Relaxed structures from a DFT study of the reaction H* + H* → H2(g) (recombinative desorption) at neighbouring atoms of two dimers in one row (Si-H and Si-H) on H-covered Si(001)-2×1, with one P atom just under the site

They can include metastable forms and reference structures, such as a clean host or a free molecule. Learned potentials proposed many of the starting structures, and made any amorphous part.

A slab (H50PSi111, net moment 1 μB), relaxed in r2SCAN+rVV10 with the first 64 atoms held:
162
Lattice="15.3748 0 0 0 15.3748 0 0 0 25" pbc="T T F"
H 1.922 0.789 6
H 5.766 0.789 6
H 9.609 0.789 6
H 13.453 0.789 6
H 1.922 3.055 6
H 5.766 3.055 6
H 9.609 3.055 6
H 13.453 3.055 6
H 1.922 4.633 6
H 5.766 4.633 6
H 9.609 4.633 6
H 13.453 4.633 6
H 1.922 6.899 6
H 5.766 6.899 6
H 9.609 6.899 6
H 13.453 6.899 6
H 1.922 8.476 6
H 5.766 8.476 6
H 9.609 8.476 6
H 13.453 8.476 6
H 1.922 10.742 6
H 5.766 10.742 6
H 9.609 10.742 6
H 13.453 10.742 6
H 1.922 12.32 6
H 5.766 12.32 6
H 9.609 12.32 6
H 13.453 12.32 6
H 1.922 14.586 6
H 5.766 14.586 6
H 9.609 14.586 6
H 13.453 14.586 6
Si 1.922 1.922 6.968
Si 5.766 1.922 6.968
Si 9.609 1.922 6.968
Si 13.453 1.922 6.968
Si 1.922 5.766 6.968
Si 5.766 5.766 6.968
Si 9.609 5.766 6.968
Si 13.453 5.766 6.968
Si 1.922 9.609 6.968
Si 5.766 9.609 6.968
Si 9.609 9.609 6.968
Si 13.453 9.609 6.968
Si 1.922 13.453 6.968
Si 5.766 13.453 6.968
Si 9.609 13.453 6.968
Si 13.453 13.453 6.968
Si 0 1.922 8.327
Si 3.844 1.922 8.327
Si 7.687 1.922 8.327
Si 11.531 1.922 8.327
Si 0 5.766 8.327
Si 3.844 5.766 8.327
Si 7.687 5.766 8.327
Si 11.531 5.766 8.327
Si 0 9.609 8.327
Si 3.844 9.609 8.327
Si 7.687 9.609 8.327
Si 11.531 9.609 8.327
Si 0 13.453 8.327
Si 3.844 13.453 8.327
Si 7.687 13.453 8.327
Si 11.531 13.453 8.327
Si 3.872 -0.001 9.682
Si 7.655 -0.001 9.682
Si 11.562 -0.001 9.684
Si 15.337 0 9.685
Si 3.877 3.846 9.683
Si 7.659 3.842 9.673
Si 11.566 3.846 9.684
Si 15.346 3.844 9.684
Si 3.876 7.685 9.684
Si 7.659 7.689 9.673
Si 11.565 7.685 9.685
Si 15.345 7.687 9.684
Si 3.873 11.532 9.681
Si 7.655 11.533 9.682
Si 11.562 11.532 9.685
Si 15.337 11.531 9.685
Si 1.927 3.842 10.959
Si 9.603 3.82 10.952
Si 1.926 7.689 10.959
Si 9.602 7.712 10.953
Si 1.919 11.532 10.955
Si 9.607 11.543 10.956
Si 1.917 15.373 10.954
Si 9.607 15.362 10.954
Si 5.779 3.826 11.112
Si 13.456 3.841 11.122
Si 5.779 7.704 11.113
Si 13.455 7.691 11.122
Si 5.763 11.542 11.115
Si 13.449 11.532 11.129
Si 5.762 15.364 11.114
Si 13.448 15.373 11.128
Si 9.645 5.765 12.213
Si 1.918 1.919 12.269
Si 9.606 1.905 12.253
Si 1.955 5.765 12.271
Si 1.918 9.612 12.269
Si 9.606 9.626 12.257
Si 1.917 13.453 12.27
Si 9.605 13.454 12.27
Si 5.756 1.908 12.508
Si 13.446 1.924 12.528
Si 5.783 5.765 12.477
Si 13.47 5.766 12.509
Si 5.756 9.623 12.51
Si 13.445 9.607 12.53
Si 5.766 13.453 12.522
Si 13.443 13.453 12.53
P 7.844 5.765 13.638
Si 7.787 1.907 13.727
Si 11.428 5.765 13.748
Si 7.787 9.624 13.731
Si 0.108 1.922 13.766
Si 3.734 1.914 13.757
Si 11.402 1.916 13.756
Si 0.131 5.765 13.762
Si 3.775 5.765 13.786
Si 0.108 9.609 13.766
Si 3.733 9.617 13.757
Si 11.402 9.615 13.76
Si 0.104 13.453 13.764
Si 3.733 13.452 13.759
Si 7.795 13.454 13.761
Si 11.41 13.453 13.768
Si 8.394 3.861 14.847
Si 8.396 7.667 14.849
Si 10.785 3.848 14.935
Si 10.788 7.681 14.938
Si 0.718 -0.001 14.982
Si 8.4 0.007 14.97
Si 10.8 0.002 14.975
Si 0.733 3.843 14.98
Si 3.143 3.834 14.982
Si 0.733 7.688 14.98
Si 3.143 7.696 14.983
Si 0.717 11.532 14.982
Si 3.125 11.534 14.981
Si 8.397 11.527 14.97
Si 10.797 11.531 14.976
Si 3.126 15.371 14.98
H 7.751 4.088 16.174
H 7.751 7.435 16.174
H 0.185 0.001 16.377
H 3.664 0.002 16.373
H 7.848 0.019 16.357
H 11.34 0.014 16.367
H 3.676 3.827 16.377
H 0.205 3.851 16.377
H 11.252 3.875 16.353
H 11.262 7.646 16.352
H 0.205 7.679 16.377
H 3.676 7.704 16.377
H 0.185 11.529 16.377
H 3.664 11.53 16.373
H 7.839 11.523 16.355
H 11.339 11.523 16.368
H 9.486 9.823 17.914
H 9.298 9.107 17.976

A slab (H48PSi111, net moment 1 μB), relaxed in r2SCAN+rVV10 with the first 64 atoms held:
160
Lattice="15.3748 0 0 0 15.3748 0 0 0 25" pbc="T T F"
H 1.922 0.789 6
H 5.766 0.789 6
H 9.609 0.789 6
H 13.453 0.789 6
H 1.922 3.055 6
H 5.766 3.055 6
H 9.609 3.055 6
H 13.453 3.055 6
H 1.922 4.633 6
H 5.766 4.633 6
H 9.609 4.633 6
H 13.453 4.633 6
H 1.922 6.899 6
H 5.766 6.899 6
H 9.609 6.899 6
H 13.453 6.899 6
H 1.922 8.476 6
H 5.766 8.476 6
H 9.609 8.476 6
H 13.453 8.476 6
H 1.922 10.742 6
H 5.766 10.742 6
H 9.609 10.742 6
H 13.453 10.742 6
H 1.922 12.32 6
H 5.766 12.32 6
H 9.609 12.32 6
H 13.453 12.32 6
H 1.922 14.586 6
H 5.766 14.586 6
H 9.609 14.586 6
H 13.453 14.586 6
Si 1.922 1.922 6.968
Si 5.766 1.922 6.968
Si 9.609 1.922 6.968
Si 13.453 1.922 6.968
Si 1.922 5.766 6.968
Si 5.766 5.766 6.968
Si 9.609 5.766 6.968
Si 13.453 5.766 6.968
Si 1.922 9.609 6.968
Si 5.766 9.609 6.968
Si 9.609 9.609 6.968
Si 13.453 9.609 6.968
Si 1.922 13.453 6.968
Si 5.766 13.453 6.968
Si 9.609 13.453 6.968
Si 13.453 13.453 6.968
Si 0 1.922 8.327
Si 3.844 1.922 8.327
Si 7.687 1.922 8.327
Si 11.531 1.922 8.327
Si 0 5.766 8.327
Si 3.844 5.766 8.327
Si 7.687 5.766 8.327
Si 11.531 5.766 8.327
Si 0 9.609 8.327
Si 3.844 9.609 8.327
Si 7.687 9.609 8.327
Si 11.531 9.609 8.327
Si 0 13.453 8.327
Si 3.844 13.453 8.327
Si 7.687 13.453 8.327
Si 11.531 13.453 8.327
Si 3.87 -0.001 9.681
Si 7.653 -0.001 9.682
Si 11.564 0 9.684
Si 15.336 0.001 9.685
Si 3.876 3.847 9.685
Si 7.656 3.841 9.673
Si 11.571 3.845 9.682
Si 15.344 3.846 9.686
Si 3.878 7.684 9.686
Si 7.656 7.69 9.677
Si 11.566 7.685 9.686
Si 15.344 7.686 9.686
Si 3.877 11.53 9.687
Si 7.656 11.532 9.686
Si 11.56 11.532 9.688
Si 15.336 11.531 9.687
Si 9.606 3.832 10.943
Si 1.925 3.846 10.963
Si 1.927 7.688 10.962
Si 9.603 7.714 10.955
Si 1.919 11.529 10.957
Si 9.606 11.529 10.966
Si 1.917 15.373 10.958
Si 9.607 15.37 10.955
Si 13.449 0.002 11.132
Si 5.776 3.832 11.119
Si 13.454 3.848 11.131
Si 5.776 7.706 11.124
Si 13.455 7.693 11.128
Si 5.768 11.524 11.129
Si 13.447 11.525 11.135
Si 5.76 15.365 11.116
Si 9.622 5.77 12.232
Si 1.915 1.92 12.273
Si 9.604 1.918 12.263
Si 1.953 5.767 12.281
Si 1.92 9.61 12.277
Si 9.591 9.621 12.298
Si 1.916 13.451 12.274
Si 9.604 13.451 12.278
Si 5.748 1.91 12.512
Si 13.444 1.929 12.535
Si 5.802 5.767 12.504
Si 13.45 5.773 12.528
Si 5.783 9.612 12.544
Si 13.434 9.603 12.545
Si 5.76 13.448 12.525
Si 13.445 13.453 12.532
Si 7.775 1.93 13.737
P 7.847 5.831 13.674
Si 0.106 1.924 13.772
Si 3.728 1.917 13.764
Si 11.402 1.93 13.772
Si 0.123 5.769 13.768
Si 3.777 5.77 13.794
Si 11.4 5.806 13.767
Si 7.795 9.48 13.8
Si 0.105 9.606 13.768
Si 3.74 9.61 13.762
Si 11.399 9.578 13.79
Si 3.73 13.45 13.765
Si 7.784 13.439 13.77
Si 0.104 13.451 13.768
Si 11.414 13.45 13.774
Si 8.362 3.919 14.866
Si 8.405 11.474 14.912
Si 8.392 0.01 14.986
Si 10.8 0.003 14.987
Si 0.729 3.847 14.987
Si 3.14 3.839 14.99
Si 10.771 3.877 14.95
Si 0.731 7.689 14.99
Si 3.141 7.697 14.996
Si 10.661 7.677 14.992
Si 0.716 11.528 14.986
Si 3.125 11.528 14.986
Si 10.8 11.52 14.981
Si 0.714 15.373 14.987
Si 3.123 15.37 14.986
Si 8.213 7.585 15.23
H 7.739 4.106 16.207
H 11.289 7.642 16.348
H 0.182 0 16.382
H 3.661 0.001 16.378
H 7.853 0.026 16.378
H 11.328 0.014 16.384
H 3.671 3.825 16.385
H 0.201 3.85 16.383
H 11.217 3.886 16.374
H 0.197 7.681 16.384
H 3.672 7.703 16.39
H 0.183 11.53 16.381
H 3.661 11.532 16.379
H 11.326 11.539 16.378
H 9.168 9.255 17.85
H 9.4 9.962 17.875
